Relaxed surfaces of Fe13Si3 (Pm-3m)

Miller indices refer to the conventional cell with roughly a = 5.6 Å. A slab's termination, or an adsorbate's site, needn't be the most stable one. Unless it was free, the lattice is the bulk crystal's, which may come from another functional.

A (310) slab (78 Fe and 18 Si atoms, net moment 198.9 μB), relaxed in r2SCAN with the first 32 atoms held:
96
Lattice="5.6612 0 0 0 17.9021 0 0 0 23.992" pbc="T T F"
Fe 1.418 3.584 10.654
Fe 4.243 3.584 10.654
Si 0 8.056 10.652
Fe 2.831 8.056 10.652
Fe 1.418 12.528 10.65
Fe 4.243 12.528 10.65
Si 0 17.007 10.652
Fe 2.831 17.007 10.652
Fe 0 5.371 11.547
Fe 2.831 5.371 11.547
Fe 1.418 9.848 11.544
Fe 4.243 9.848 11.544
Fe 0 14.322 11.547
Si 2.831 14.322 11.547
Fe 1.418 0.893 11.551
Fe 4.243 0.893 11.551
Si 0 2.685 12.443
Fe 2.831 2.685 12.443
Fe 1.418 7.157 12.441
Fe 4.243 7.157 12.441
Si 0 11.636 12.443
Fe 2.831 11.636 12.443
Fe 1.418 16.116 12.445
Fe 4.243 16.116 12.445
Fe 0 0 13.338
Fe 2.831 0 13.338
Fe 1.418 4.477 13.334
Fe 4.243 4.477 13.334
Fe 0 8.951 13.338
Si 2.831 8.951 13.338
Fe 1.418 13.425 13.342
Fe 4.243 13.425 13.342
Fe 1.393 5.198 7.108
Fe 4.268 5.198 7.108
Fe 2.831 9.754 7.126
Fe 1.45 14.193 7.104
Fe 4.211 14.193 7.104
Si 0 0.929 7.239
Fe 2.831 0.901 7.151
Si 0 9.844 7.226
Fe 1.417 2.762 7.868
Fe 4.244 2.762 7.868
Fe 0 7.129 7.936
Fe 1.449 11.662 7.856
Fe 4.212 11.662 7.856
Fe 2.831 16.068 7.941
Si 2.831 7.087 7.95
Fe 0 16.117 7.951
Fe 1.442 8.925 8.846
Fe 4.219 8.925 8.846
Fe 1.439 0.003 8.855
Fe 4.222 0.003 8.855
Fe 2.831 4.465 8.894
Si 0 13.376 8.896
Fe 2.831 13.418 8.903
Si 0 4.432 8.95
Fe 0 1.817 9.749
Si 2.831 1.814 9.738
Fe 1.401 6.271 9.741
Fe 4.26 6.271 9.741
Fe 2.831 10.749 9.737
Fe 0 10.754 9.736
Fe 1.413 15.228 9.722
Fe 4.248 15.228 9.722
Fe 1.431 1.767 14.244
Fe 4.23 1.767 14.244
Si 0 6.238 14.222
Fe 2.831 6.237 14.234
Fe 1.428 10.732 14.242
Fe 4.233 10.732 14.242
Si 0 15.218 14.247
Fe 2.831 15.21 14.242
Si 2.831 3.592 15.023
Fe 0 3.561 15.07
Fe 0 12.546 15.082
Fe 2.831 12.542 15.128
Fe 1.386 17.02 15.146
Fe 4.276 17.02 15.146
Fe 1.415 8.024 15.165
Fe 4.246 8.024 15.165
Si 0 0.962 16.047
Si 0 9.85 16.048
Fe 2.831 9.857 16.022
Fe 2.831 0.9 16.06
Fe 1.405 5.31 16.098
Fe 4.256 5.31 16.098
Fe 1.409 14.285 16.12
Fe 4.252 14.285 16.12
Fe 0 7.201 16.843
Si 2.831 16.103 16.772
Fe 1.456 2.863 16.87
Fe 4.206 2.863 16.87
Fe 2.831 7.124 16.851
Fe 1.42 11.752 16.866
Fe 4.242 11.752 16.866
Fe 0 16.187 16.885
